Relaxed structures: P42/nmc Zn3P2(100) on I-42d ZnSnP2(110)

1 cell of Zn3P2(100) on 2 of ZnSnP2(110), with [010] along [1-10]; the film is strained by −0.2% and −0.4% in the plane and +0.2% along its normal. The learned potential PET-MAD placed the film on the substrate, for up to three pairs of terminations. DFT then relaxed up to 6 Å on each side of the interface, with the rest of the substrate held and the rest of the film rigid, and the same atoms of each slab alone.

The interface (96 P, 24 Sn and 96 Zn atoms), relaxed in r2SCAN+rVV10:
216
Lattice="4.5909 6.5062 0 -9.2205 6.5062 0 0 0 60.48" pbc="T T F"
P 1.235 3.892 7.118
P -1.08 10.398 7.118
P -1.019 0.788 7.182
P -3.334 7.294 7.182
Sn -5.507 6.217 7.743
Sn 1.399 6.217 7.743
Zn -0.829 3.083 7.776
Zn -3.144 9.589 7.776
Zn 2.241 3.29 9.214
Zn -0.074 9.797 9.214
P -2.381 3.985 9.27
Sn -9.19 6.495 9.329
Sn -2.284 6.495 9.329
P -4.696 10.491 9.27
P -6.864 7.426 9.44
P 0.041 7.426 9.44
P -5.707 4.122 11.229
P 1.199 4.122 11.229
Sn -1.162 3.244 11.345
Sn -3.476 9.75 11.345
Zn -5.755 6.502 11.355
Zn 1.151 6.502 11.355
P -3.501 7.238 11.428
P 3.405 7.238 11.428
P -6.97 7.248 13.241
P -0.065 7.248 13.241
Zn 0 0 13.328
Sn -4.61 3.253 13.328
Sn 2.296 3.253 13.328
Zn -2.315 6.506 13.328
P -2.26 4.138 13.415
P -4.575 10.644 13.415
P -1.102 0.884 15.232
P -3.417 7.391 15.232
Zn -1.157 3.253 15.319
Sn -5.768 6.506 15.319
Sn 1.138 6.506 15.319
Zn -3.472 9.759 15.319
P 1.093 3.995 15.406
P -1.222 10.502 15.406
P -2.36 3.995 17.223
P -4.675 10.502 17.223
Sn 0 0 17.31
Zn -4.61 3.253 17.31
Zn 2.296 3.253 17.31
Sn -2.315 6.506 17.31
P -6.87 7.391 17.397
P 0.036 7.391 17.397
P -5.713 4.138 19.213
P 1.193 4.138 19.213
Sn -1.157 3.253 19.3
Zn -5.768 6.506 19.3
Zn 1.138 6.506 19.3
Sn -3.472 9.759 19.3
P -3.518 7.248 19.387
P 3.388 7.248 19.387
P -6.97 7.248 21.204
P -0.065 7.248 21.204
Zn 0 0 21.291
Sn -4.61 3.253 21.291
Sn 2.296 3.253 21.291
Zn -2.315 6.506 21.291
P -2.26 4.138 21.378
P -4.575 10.644 21.378
P -1.102 0.884 23.195
P -3.417 7.391 23.195
Zn -1.157 3.253 23.282
Sn -5.768 6.506 23.282
Sn 1.138 6.506 23.282
Zn -3.472 9.759 23.282
P 1.093 3.995 23.369
P -1.222 10.502 23.369
P -2.356 3.992 25.184
P -4.67 10.499 25.19
Sn -2.304 6.504 25.251
Sn 4.584 6.505 25.278
Zn -6.92 9.761 25.273
Zn -0.012 9.753 25.263
P -6.876 7.395 25.359
P 0.042 7.389 25.374
Sn -1.108 3.242 27.234
P 1.24 4.123 27.207
P -5.689 4.152 27.157
Zn -5.807 6.516 27.283
Zn 1.122 6.476 27.277
P -3.556 7.259 27.286
Sn -3.448 9.773 27.267
P 3.364 7.245 27.361
Zn -2.277 6.494 29.055
Zn 0.039 0.063 29.243
P -6.926 7.184 29.219
Sn 0.024 9.723 29.2
P -2.217 4.135 29.331
P -0.018 7.218 29.294
Sn -6.88 9.662 29.28
P -4.561 10.688 29.33
Zn 1.482 6.355 30.925
Zn -0.942 3.121 31.073
P -3.492 7.407 31.073
P -1.053 0.814 31.247
Zn -5.915 6.481 31.162
Zn -3.402 9.91 31.218
P -5.669 4.075 31.315
P 1.175 4.085 31.307
Zn -1.2 7.477 31.519
Zn -3.4 5.239 31.871
Zn -8.856 6.304 32.755
Zn -6.738 9.674 33.009
P -2.212 3.935 33.316
P -6.764 7.287 33.281
Zn -4.323 7.998 33.272
Zn -0.149 9.658 33.289
P -4.504 10.511 33.288
P 0.147 7.22 33.352
Zn 2.401 8.016 33.365
Zn -0.117 4.909 33.679
Zn 1.086 1.682 35.229
Zn 3.373 4.971 35.24
P -1.014 0.752 35.267
P -5.62 3.971 35.275
P 1.275 3.991 35.299
Zn -3.113 4.907 35.3
Zn -5.912 6.302 35.273
P -3.369 7.253 35.256
Zn -1.08 7.732 35.319
Zn -3.324 9.993 35.296
Zn -2.273 1.625 37.013
Zn -0.055 4.922 37.013
Zn -4.675 3.315 37.306
P -2.224 3.993 37.305
P -6.8 7.266 37.261
P 0.113 7.273 37.306
Zn -4.349 7.94 37.262
P -4.548 10.49 37.265
Zn -8.968 6.335 37.559
Zn -6.755 9.634 37.552
Zn -0.93 3.037 39.291
P -5.663 4.007 39.285
P 1.162 4.021 39.288
Zn -3.135 4.968 39.287
Zn -5.94 6.339 39.283
Zn 1.41 6.318 39.293
P 3.532 7.235 39.288
P -3.421 7.297 39.287
Zn -1.128 7.797 39.285
Zn -3.374 10.033 39.289
Zn -8.972 6.336 41.019
Zn -6.755 9.633 41.023
Zn -4.679 3.317 41.267
P -2.225 3.995 41.271
P -6.799 7.262 41.305
P 0.109 7.275 41.268
Zn -4.349 7.939 41.312
P -4.549 10.489 41.31
Zn -2.276 1.627 41.562
Zn -0.06 4.925 41.565
P -0.962 0.738 43.291
Zn 1.129 1.724 43.289
P -5.603 3.959 43.292
P 1.258 4.033 43.291
Zn -3.088 4.919 43.294
Zn 3.381 4.947 43.291
Zn -5.897 6.285 43.289
P -3.36 7.252 43.292
Zn -1.06 7.73 43.294
Zn -3.31 9.971 43.293
Zn -2.273 1.625 45.024
Zn -0.055 4.922 45.023
Zn -4.675 3.315 45.316
P -2.224 3.993 45.316
P -6.8 7.266 45.272
P 0.113 7.273 45.316
Zn -4.349 7.94 45.273
P -4.548 10.49 45.276
Zn -8.968 6.335 45.57
Zn -6.755 9.634 45.562
Zn -0.93 3.037 47.302
P -5.663 4.007 47.296
P 1.162 4.021 47.299
Zn -3.135 4.968 47.298
Zn -5.94 6.339 47.294
Zn 1.41 6.318 47.303
P 3.532 7.235 47.298
P -3.421 7.297 47.297
Zn -1.128 7.797 47.295
Zn -3.374 10.033 47.299
Zn -6.746 9.623 48.973
Zn -4.36 12.82 49.034
P -2.285 3.94 49.255
P -6.78 7.288 49.289
P 0.118 7.336 49.252
P -4.562 10.448 49.294
Zn -4.287 7.904 49.356
Zn -0.205 9.883 49.378
Zn -2.221 1.568 49.504
Zn -0.217 5.022 49.536
Zn 1.137 1.778 51.163
Zn 3.287 4.839 51.167
P 1.037 4.134 51.339
Zn -5.866 6.343 51.263
P 3.721 7.119 51.274
P -3.244 7.158 51.316
Zn -3.362 9.905 51.269
Zn -2.969 4.791 51.386
Zn -0.919 7.668 51.381
P -1.144 10.545 51.425
Zn 2.276 8.136 52.739
Zn -0.492 5.205 52.999
Zn -4.483 8.04 53.027
Zn -3.937 12.52 52.989
Zn -6.873 9.717 53.05
Zn 0.03 9.703 53.247
P -6.76 7.417 53.311
P -4.672 10.388 53.321
P -2.296 3.842 53.413
P 0.2 7.36 53.409

The strained slab of P42/nmc Zn3P2(100) alone (48 P and 72 Zn atoms), relaxed in r2SCAN+rVV10:
120
Lattice="4.5909 6.5062 0 -9.2205 6.5062 0 0 0 35.84" pbc="T T F"
P -3.614 7.353 6.7
P 1.183 4.003 6.837
P 3.469 7.247 6.803
P -0.803 10.268 6.768
Zn -0.714 2.894 7.266
Zn 1.551 6.176 7.256
Zn -5.529 6.003 7.404
Zn -1.471 7.989 7.389
Zn -2.855 5.442 7.613
Zn -2.833 10.372 7.706
Zn -6.645 9.451 8.294
Zn -8.972 6.337 8.392
Zn -4.246 8.017 8.915
Zn -4.52 3.28 8.98
P -6.831 7.186 8.951
P 0.039 7.203 8.968
Zn 2.381 7.987 9.031
P -4.631 10.513 9.043
P -2.108 3.947 9.098
Zn 0.217 4.739 9.091
P -1.043 0.779 10.972
Zn 1.065 1.71 10.997
P -5.601 3.957 10.959
P 1.271 4.006 11.041
Zn -3.027 4.975 11.031
Zn 3.342 5.001 11.044
Zn -5.908 6.297 10.998
P -3.4 7.289 10.957
Zn -1.073 7.72 11.01
Zn -3.309 9.993 11.039
Zn -2.284 1.64 12.724
Zn -0.067 4.937 12.723
Zn -4.687 3.33 13.016
P -2.236 4.008 13.016
P -6.812 7.281 12.972
P 0.102 7.287 13.016
Zn -4.36 7.955 12.973
P -4.559 10.505 12.976
Zn -8.98 6.35 13.27
Zn -6.766 9.649 13.262
Zn -0.942 3.052 15.002
P -5.674 4.022 14.996
P 1.151 4.035 14.999
Zn -3.147 4.983 14.998
Zn 1.399 6.332 15.003
Zn -5.951 6.354 14.994
P 3.521 7.25 14.998
P -3.433 7.311 14.997
Zn -1.139 7.812 14.995
Zn -3.386 10.048 14.999
Zn -8.984 6.351 16.729
Zn -6.766 9.648 16.734
Zn -4.69 3.332 16.977
P -2.237 4.01 16.981
P -6.811 7.277 17.015
P 0.098 7.29 16.978
Zn -4.361 7.954 17.023
P -4.561 10.504 17.021
Zn -2.288 1.642 17.272
Zn -0.072 4.94 17.275
P -0.973 0.753 19.002
Zn 1.117 1.739 18.999
P -5.614 3.974 19.003
P 1.246 4.048 19.001
Zn -3.099 4.934 19.004
Zn 3.37 4.962 19.002
Zn -5.908 6.3 19
P -3.372 7.267 19.003
Zn -1.071 7.745 19.005
Zn -3.322 9.986 19.004
Zn -2.284 1.64 20.734
Zn -0.067 4.937 20.734
Zn -4.687 3.33 21.027
P -2.236 4.008 21.026
P -6.812 7.281 20.982
P 0.102 7.287 21.027
Zn -4.36 7.955 20.983
P -4.559 10.505 20.987
Zn -8.98 6.35 21.28
Zn -6.766 9.649 21.273
Zn -0.942 3.052 23.012
P -5.674 4.022 23.007
P 1.151 4.035 23.01
Zn -3.147 4.983 23.009
Zn 1.399 6.332 23.014
Zn -5.951 6.354 23.005
P 3.521 7.25 23.009
P -3.433 7.311 23.008
Zn -1.139 7.812 23.006
Zn -3.386 10.048 23.01
Zn -8.963 6.329 24.744
Zn -6.757 9.637 24.683
P -2.297 3.955 24.966
P -6.791 7.303 25
P 0.106 7.351 24.963
P -4.574 10.463 25.005
Zn -4.808 3.391 25.089
Zn -4.298 7.919 25.067
Zn -2.232 1.583 25.215
Zn -0.228 5.037 25.246
Zn 1.125 1.793 26.873
Zn 3.275 4.854 26.878
P -0.881 0.627 26.984
P 1.025 4.149 27.05
Zn -5.878 6.358 26.973
P -3.255 7.173 27.026
Zn -3.373 9.92 26.979
P -5.746 4.054 27.136
Zn -2.98 4.806 27.096
Zn -0.931 7.683 27.091
Zn -2.326 1.644 28.449
Zn -0.504 5.22 28.709
Zn -8.54 6.029 28.7
Zn -4.495 8.055 28.737
Zn -6.885 9.732 28.761
P -6.772 7.431 29.021
Zn 0.019 9.718 28.958
P -4.683 10.402 29.031
P -2.307 3.857 29.124
P 0.189 7.375 29.12

The interface (96 P, 24 Sn and 96 Zn atoms), relaxed in r2SCAN+rVV10:
216
Lattice="4.5909 6.5062 0 -9.2205 6.5062 0 0 0 60.48" pbc="T T F"
P 1.235 3.892 7.008
P -1.08 10.398 7.008
P -1.019 0.788 7.072
P -3.334 7.294 7.072
Sn -5.507 6.217 7.632
Sn 1.399 6.217 7.632
Zn -0.829 3.083 7.666
Zn -3.144 9.589 7.666
Zn 2.241 3.29 9.104
Zn -0.074 9.797 9.104
P -2.381 3.985 9.159
Sn -9.19 6.495 9.219
Sn -2.284 6.495 9.219
P -4.696 10.491 9.159
P -6.864 7.426 9.329
P 0.041 7.426 9.329
P -5.707 4.122 11.118
P 1.199 4.122 11.118
Sn -1.162 3.244 11.234
Zn -5.755 6.502 11.244
Zn 1.151 6.502 11.244
Sn -3.476 9.75 11.234
P -3.501 7.238 11.317
P 3.405 7.238 11.317
P -6.97 7.248 13.13
P -0.065 7.248 13.13
Zn 0 0 13.217
Sn -4.61 3.253 13.217
Sn 2.296 3.253 13.217
Zn -2.315 6.506 13.217
P -2.26 4.138 13.305
P -4.575 10.644 13.305
P -1.102 0.884 15.121
P -3.417 7.391 15.121
Zn -1.157 3.253 15.208
Sn -5.768 6.506 15.208
Sn 1.138 6.506 15.208
Zn -3.472 9.759 15.208
P 1.093 3.995 15.295
P -1.222 10.502 15.295
P -2.36 3.995 17.112
P -4.675 10.502 17.112
Sn 0 0 17.199
Zn -4.61 3.253 17.199
Zn 2.296 3.253 17.199
Sn -2.315 6.506 17.199
P -6.87 7.391 17.286
P 0.036 7.391 17.286
P -5.713 4.138 19.103
P 1.193 4.138 19.103
Sn -1.157 3.253 19.19
Zn -5.768 6.506 19.19
Zn 1.138 6.506 19.19
Sn -3.472 9.759 19.19
P -3.518 7.248 19.277
P 3.388 7.248 19.277
P -6.97 7.248 21.093
P -0.065 7.248 21.093
Zn 0 0 21.18
Sn -4.61 3.253 21.18
Sn 2.296 3.253 21.18
Zn -2.315 6.506 21.18
P -2.26 4.138 21.267
P -4.575 10.644 21.267
P -1.102 0.884 23.084
P -3.417 7.391 23.084
Zn -1.157 3.253 23.171
Sn -5.768 6.506 23.171
Sn 1.138 6.506 23.171
Zn -3.472 9.759 23.171
P 1.093 3.995 23.258
P -1.222 10.502 23.258
P -2.353 3.982 25.073
Zn -6.919 9.757 25.143
P -4.681 10.507 25.062
Sn -2.303 6.498 25.157
Sn 4.581 6.51 25.161
P -6.888 7.401 25.237
Zn -0.01 9.747 25.152
P 0.055 7.381 25.278
P 1.218 4.126 27.049
P -5.699 4.171 27.028
Sn -1.132 3.234 27.144
Sn -3.438 9.761 27.109
Zn -5.839 6.52 27.153
Zn 1.166 6.471 27.192
P -3.597 7.26 27.175
P 3.406 7.228 27.269
Zn -2.289 6.544 28.953
Zn -9.126 6.497 29.123
P -0.036 7.22 29.087
Sn -6.871 9.672 29.078
Sn -0.001 9.697 29.065
P -2.267 4.179 29.175
P -6.864 7.182 29.171
P -4.52 10.615 29.225
Zn -5.452 6.353 30.85
Zn -1.224 3.228 31.032
Zn -3.249 9.636 30.971
P -0.944 0.807 31.176
P -5.655 4.035 31.21
P -3.276 7.27 31.187
P 1.253 3.805 31.272
Zn -0.755 7.252 31.251
Zn 3.186 5.096 31.756
Zn -8.051 8.007 31.812
Zn -4.431 3.313 33.127
P -2.113 3.927 33.136
Zn -4.564 8.195 33.142
Zn -2.58 6.21 33.221
Zn 2.505 7.693 33.197
P -4.51 10.503 33.193
Zn 0.268 4.846 33.275
P -6.596 7.135 33.347
P 0.218 7.204 33.293
Zn -2.407 11.396 33.366
Zn 3.428 4.869 34.979
Zn -7.97 8.077 35.006
Zn -1.256 3.233 35.201
P 1.277 3.929 35.24
P -3.309 7.218 35.223
Zn -0.896 7.822 35.229
P -0.997 10.379 35.172
P -0.962 0.717 35.259
Zn -5.465 6.238 35.493
Zn -3.244 9.585 35.474
Zn -4.438 3.397 37.228
P -2.147 3.918 37.23
Zn 0.392 4.881 37.229
Zn -2.467 6.248 37.233
Zn -8.868 6.29 37.235
P -6.736 7.185 37.232
P 0.095 7.209 37.231
Zn 2.385 7.72 37.231
Zn -6.584 9.492 37.237
P -4.503 10.495 37.233
Zn -5.452 6.255 38.963
Zn -3.224 9.566 38.968
Zn -1.168 3.221 39.211
P 1.299 3.89 39.212
P 3.607 7.189 39.215
P -1.005 10.403 39.249
P -3.291 7.202 39.254
Zn -0.821 7.868 39.256
Zn -7.991 8.031 39.506
Zn -5.765 11.344 39.509
Zn -4.373 3.374 41.233
P -2.083 3.877 41.236
Zn 0.479 4.839 41.238
Zn -2.388 6.208 41.237
P -6.713 7.09 41.236
P 0.158 7.167 41.236
Zn 2.447 7.692 41.238
Zn -4.631 8.094 41.235
P -4.482 10.401 41.235
Zn -2.35 11.297 41.233
Zn -7.988 8.028 42.968
Zn -5.76 11.34 42.968
P -3.291 7.2 43.22
Zn -0.822 7.867 43.217
P -1.008 10.403 43.216
Zn -1.165 3.219 43.26
P 1.302 3.887 43.261
P 3.609 7.188 43.26
Zn -5.449 6.251 43.514
Zn -3.225 9.566 43.507
Zn -4.438 3.397 45.238
P -2.147 3.918 45.24
Zn 0.392 4.881 45.24
Zn -2.467 6.248 45.243
Zn -8.868 6.29 45.246
P -6.736 7.185 45.242
P 0.095 7.209 45.241
Zn 2.385 7.72 45.242
Zn -6.584 9.492 45.247
P -4.503 10.495 45.243
Zn -5.452 6.255 46.974
Zn -3.224 9.566 46.978
Zn -1.168 3.221 47.222
P 1.299 3.89 47.223
P 3.607 7.189 47.225
P -3.291 7.202 47.265
Zn -0.821 7.868 47.267
P -1.005 10.403 47.26
Zn -7.991 8.031 47.517
Zn -5.765 11.344 47.52
Zn -4.355 3.392 49.216
Zn 0.505 4.859 49.22
Zn -2.377 6.197 49.215
P -6.736 7.149 49.248
Zn 2.445 7.64 49.233
Zn -4.654 8.116 49.193
P -4.434 10.402 49.202
Zn -2.351 11.37 49.185
P -2.058 3.868 49.269
P 0.135 7.181 49.268
Zn -5.494 11.166 51.138
Zn -1.024 3.143 51.244
P 1.403 3.877 51.198
P 3.675 7.109 51.206
P -3.32 7.198 51.211
Zn -7.824 7.931 51.188
P -1.038 10.441 51.203
Zn -0.796 7.85 51.288
Zn -5.413 6.235 51.833
Zn -3.105 9.473 51.862
Zn -3.957 3.411 52.655
Zn 0.378 5.225 52.706
Zn -2.246 5.814 52.674
Zn 2.063 7.634 52.715
Zn -6.389 9.345 52.968
Zn -4.086 12.611 52.973
P -6.764 7.183 53.415
P -4.482 10.444 53.386
P -1.845 3.707 53.454
P -0.067 7.322 53.51

The strained slab of P42/nmc Zn3P2(100) alone (48 P and 72 Zn atoms), relaxed in r2SCAN+rVV10:
120
Lattice="4.5909 6.5062 0 -9.2205 6.5062 0 0 0 35.84" pbc="T T F"
P -0.881 0.802 6.683
P 1.236 3.787 6.682
P -3.243 7.351 6.765
P -1.147 10.317 6.766
Zn -1.03 3.153 6.908
Zn 3.056 5.138 7.148
Zn -4.996 5.937 7.114
Zn -0.971 7.968 7.069
Zn -3.349 9.649 7.051
Zn -8.028 8.08 7.378
P -2.232 3.993 8.713
Zn 0.57 4.73 8.724
Zn 2.596 7.624 8.722
P -6.591 7.06 8.849
P 0.254 7.107 8.8
P -4.65 10.569 8.8
Zn -4.455 3.316 8.851
Zn -2.353 6.312 8.851
Zn -4.587 8.222 8.926
Zn -2.413 11.286 8.925
Zn 3.314 4.95 10.595
Zn -7.937 8.01 10.611
Zn -1.28 3.321 10.751
P -3.278 7.23 10.841
Zn -0.781 7.821 10.775
P -1.036 10.39 10.839
P -0.97 0.76 10.867
P 1.237 3.874 10.865
Zn -5.445 6.25 11.1
Zn -3.221 9.565 11.165
Zn -4.451 3.402 12.832
P -2.16 3.923 12.835
Zn 0.38 4.886 12.834
Zn -8.881 6.296 12.84
Zn -2.48 6.253 12.838
P -6.749 7.191 12.836
P 0.082 7.215 12.835
Zn 2.372 7.726 12.836
Zn -6.596 9.497 12.841
P -4.515 10.501 12.837
Zn -5.464 6.261 14.568
Zn -3.236 9.572 14.572
Zn -1.181 3.227 14.816
P 1.287 3.896 14.817
P 3.594 7.195 14.82
P -3.304 7.207 14.859
Zn -0.834 7.873 14.861
P -1.017 10.409 14.854
Zn -8.003 8.037 15.111
Zn -5.777 11.349 15.114
Zn -4.385 3.38 16.838
P -2.095 3.883 16.841
Zn 0.466 4.845 16.843
Zn -2.4 6.214 16.842
P -6.726 7.096 16.84
P 0.145 7.172 16.841
Zn 2.434 7.697 16.843
Zn -4.644 8.1 16.84
P -4.495 10.406 16.84
Zn -2.363 11.302 16.837
Zn -8 8.034 18.573
Zn -5.772 11.346 18.572
P -3.304 7.206 18.825
Zn -0.834 7.873 18.822
P -1.021 10.409 18.821
Zn -1.178 3.225 18.865
P 1.29 3.893 18.865
P 3.596 7.194 18.865
Zn -5.462 6.257 19.119
Zn -3.237 9.572 19.111
Zn -4.451 3.402 20.843
P -2.16 3.923 20.845
Zn 0.38 4.886 20.845
Zn -2.48 6.253 20.848
P -6.749 7.191 20.847
P 0.082 7.215 20.846
Zn 2.372 7.726 20.847
P -4.515 10.501 20.848
Zn -8.881 6.296 20.851
Zn -6.596 9.497 20.852
Zn -5.464 6.261 22.578
Zn -3.236 9.572 22.583
Zn -1.181 3.227 22.826
P 1.287 3.896 22.827
P 3.594 7.195 22.83
P -3.304 7.207 22.87
Zn -0.834 7.873 22.872
P -1.017 10.409 22.864
Zn -8.003 8.037 23.121
Zn -5.777 11.349 23.124
Zn -4.368 3.397 24.82
Zn 0.493 4.865 24.825
Zn -2.389 6.203 24.819
Zn 2.433 7.646 24.837
Zn -4.667 8.121 24.798
P -4.447 10.408 24.807
Zn -2.364 11.376 24.789
P -2.071 3.873 24.873
P -6.749 7.154 24.852
P 0.122 7.187 24.873
Zn -5.506 11.172 26.742
Zn -1.037 3.148 26.849
P 1.39 3.883 26.803
P 3.662 7.114 26.811
P -3.333 7.204 26.816
Zn -7.836 7.937 26.793
P -1.051 10.447 26.808
Zn -0.809 7.856 26.893
Zn -5.426 6.241 27.438
Zn -3.118 9.478 27.467
Zn -3.97 3.417 28.259
Zn 0.365 5.231 28.31
Zn -2.258 5.82 28.279
Zn 2.05 7.639 28.32
Zn -6.401 9.351 28.572
Zn -4.099 12.617 28.578
P -6.776 7.188 29.019
P -4.494 10.45 28.99
P -1.858 3.713 29.059
P -0.08 7.328 29.114

The interface (96 P, 24 Sn and 96 Zn atoms), relaxed in r2SCAN+rVV10:
216
Lattice="4.5909 6.5062 0 -9.2205 6.5062 0 0 0 61.44" pbc="T T F"
P 1.235 3.892 6.724
P -1.08 10.398 6.724
P -1.019 0.788 6.788
P -3.334 7.294 6.788
Sn -5.507 6.217 7.348
Sn 1.399 6.217 7.348
Zn -0.829 3.083 7.382
Zn -3.144 9.589 7.382
Zn 2.241 3.29 8.82
Zn -0.074 9.797 8.82
P -2.381 3.985 8.875
Sn -9.19 6.495 8.935
Sn -2.284 6.495 8.935
P -4.696 10.491 8.875
P -6.864 7.426 9.046
P 0.041 7.426 9.046
P -5.707 4.122 10.835
P 1.199 4.122 10.835
Sn -1.162 3.244 10.951
Zn -5.755 6.502 10.96
Zn 1.151 6.502 10.96
P -3.501 7.238 11.034
P 3.405 7.238 11.034
Sn -3.476 9.75 10.951
P -6.97 7.248 12.847
P -0.065 7.248 12.847
Zn 0 0 12.934
Sn -4.61 3.253 12.934
Sn 2.296 3.253 12.934
Zn -2.315 6.506 12.934
P -2.26 4.138 13.021
P -4.575 10.644 13.021
P -1.102 0.884 14.838
P -3.417 7.391 14.838
Zn -1.157 3.253 14.925
Sn -5.768 6.506 14.925
Sn 1.138 6.506 14.925
Zn -3.472 9.759 14.925
P 1.093 3.995 15.012
P -1.222 10.502 15.012
P -2.36 3.995 16.828
P -4.675 10.502 16.828
Sn 0 0 16.915
Zn -4.61 3.253 16.915
Zn 2.296 3.253 16.915
Sn -2.315 6.506 16.915
P -6.87 7.391 17.002
P 0.036 7.391 17.002
P -5.713 4.138 18.819
P 1.193 4.138 18.819
Sn -1.157 3.253 18.906
Zn -5.768 6.506 18.906
Zn 1.138 6.506 18.906
Sn -3.472 9.759 18.906
P -3.518 7.248 18.993
P 3.388 7.248 18.993
P -6.97 7.248 20.81
P -0.065 7.248 20.81
Zn 0 0 20.897
Sn -4.61 3.253 20.897
Sn 2.296 3.253 20.897
Zn -2.315 6.506 20.897
P -2.26 4.138 20.984
P -4.575 10.644 20.984
P -1.102 0.884 22.8
P -3.417 7.391 22.8
Zn -1.157 3.253 22.888
Sn -5.768 6.506 22.888
Sn 1.138 6.506 22.888
Zn -3.472 9.759 22.888
P 1.093 3.995 22.975
P -1.222 10.502 22.975
P -2.373 3.985 24.78
P -4.651 10.477 24.794
Zn -4.63 3.288 24.947
Sn -2.329 6.498 24.884
P 0.016 7.424 24.943
Zn -6.911 9.758 24.876
Sn -4.605 12.989 24.864
P -6.843 7.381 24.986
P 1.162 4.212 26.695
Sn -1.159 3.244 26.868
Zn -5.754 6.412 26.897
Zn 1.064 6.569 26.876
P 3.337 7.237 26.887
Sn -3.439 9.789 26.915
P -5.644 4.07 26.953
P -3.526 7.247 26.974
Zn -1.99 6.351 28.493
P -7.048 7.305 28.637
Sn -6.839 9.798 28.707
Zn -4.709 12.874 28.725
P 0.052 7.296 28.846
P -2.271 4.089 28.956
P -4.484 10.559 29.025
Sn -0.124 9.793 29.261
Zn 1.174 6.376 30.679
P 3.429 7.261 30.691
Zn -8.014 7.605 30.733
Zn -1.061 3.124 30.761
P 1.142 4.014 30.776
Zn 0.14 9.642 32.078
P -4.318 10.36 32.465
Zn 2.483 3.561 32.602
P -2.351 3.998 32.612
Zn 4.024 6.076 32.591
P -6.75 7.2 32.595
P 0.082 7.367 32.597
Zn -1.813 6.175 32.772
Zn -6.818 4.924 32.877
Zn -4.666 8.062 32.946
Zn -0.938 3.06 34.209
Zn 1.343 6.362 34.292
P 1.246 3.968 34.613
P -3.296 7.204 34.616
P 3.572 7.218 34.627
Zn -7.806 7.861 34.575
Zn -3.496 9.803 34.646
P -1.04 10.447 34.612
Zn -3.434 4.786 34.744
Zn -1.053 8.101 34.77
Zn -2.342 1.691 36.607
P -2.213 4 36.609
Zn -6.558 4.886 36.612
Zn -0.089 4.913 36.609
P -6.831 7.218 36.61
P 0.158 7.211 36.609
Zn -4.531 7.697 36.612
Zn -6.781 9.938 36.611
P -4.483 10.432 36.61
Zn -4.777 12.758 36.607
Zn -3.526 4.889 38.341
Zn -1.152 8.098 38.342
P 1.202 3.95 38.594
P -3.358 7.239 38.634
P 3.54 7.232 38.59
Zn -7.819 7.907 38.591
Zn -3.555 9.788 38.634
P -1.104 10.466 38.634
Zn -1.005 3.095 38.88
Zn 1.373 6.302 38.888
Zn 2.375 3.494 40.617
P -2.308 3.987 40.617
Zn -6.606 4.935 40.616
Zn -2.061 6.285 40.621
Zn 4.401 6.306 40.612
P 0.062 7.202 40.616
P -6.892 7.263 40.615
Zn -4.599 7.764 40.614
Zn 0.19 9.51 40.62
P -4.543 10.48 40.614
Zn 1.368 6.303 42.347
Zn -1.005 3.094 42.352
P 1.201 3.95 42.639
P -3.362 7.241 42.597
P 3.541 7.229 42.634
Zn -7.82 7.906 42.641
Zn -3.558 9.79 42.596
P -1.105 10.468 42.599
Zn -3.531 4.892 42.893
Zn -1.156 8.1 42.89
Zn -2.342 1.691 44.617
P -2.213 4 44.62
Zn -6.558 4.886 44.623
Zn -0.089 4.913 44.62
P -6.831 7.218 44.621
P 0.158 7.211 44.62
Zn -4.531 7.697 44.623
Zn -6.781 9.938 44.622
P -4.483 10.432 44.621
Zn -4.777 12.758 44.618
Zn -3.526 4.889 46.352
Zn -1.152 8.098 46.353
P 1.202 3.95 46.605
P -3.358 7.239 46.645
P 3.54 7.232 46.6
Zn -7.819 7.907 46.601
Zn -3.555 9.788 46.645
P -1.104 10.466 46.645
Zn -1.005 3.095 46.891
Zn 1.373 6.302 46.898
Zn 2.375 3.494 48.628
P -2.308 3.987 48.628
Zn -6.606 4.935 48.627
Zn -2.061 6.285 48.632
Zn 4.401 6.306 48.623
P 0.062 7.202 48.627
P -6.892 7.263 48.626
Zn -4.599 7.764 48.624
Zn 0.19 9.51 48.63
P -4.543 10.48 48.625
Zn -0.886 3.009 50.158
Zn 1.376 6.29 50.342
P -3.403 7.269 50.581
P -1.153 10.467 50.582
P 1.201 3.93 50.686
P 3.54 7.236 50.679
Zn -7.667 7.806 50.67
Zn -3.646 9.827 50.745
Zn -1.179 8.093 50.897
Zn -3.57 4.901 50.999
Zn -2.55 1.883 52.222
Zn -0.385 4.965 52.224
Zn -6.613 9.563 52.346
Zn -4.384 12.717 52.336
P 0.198 7.124 52.554
Zn -6.284 4.886 52.715
Zn -4.466 7.452 52.708
P -2.346 4.041 52.822
P -6.921 7.269 52.839
P -4.619 10.519 52.829
Zn -1.219 8.119 54.029
Zn -3.841 5.091 54.386
Zn -3.39 9.644 54.58
P -3.294 7.309 54.704
P -1.156 10.343 54.711
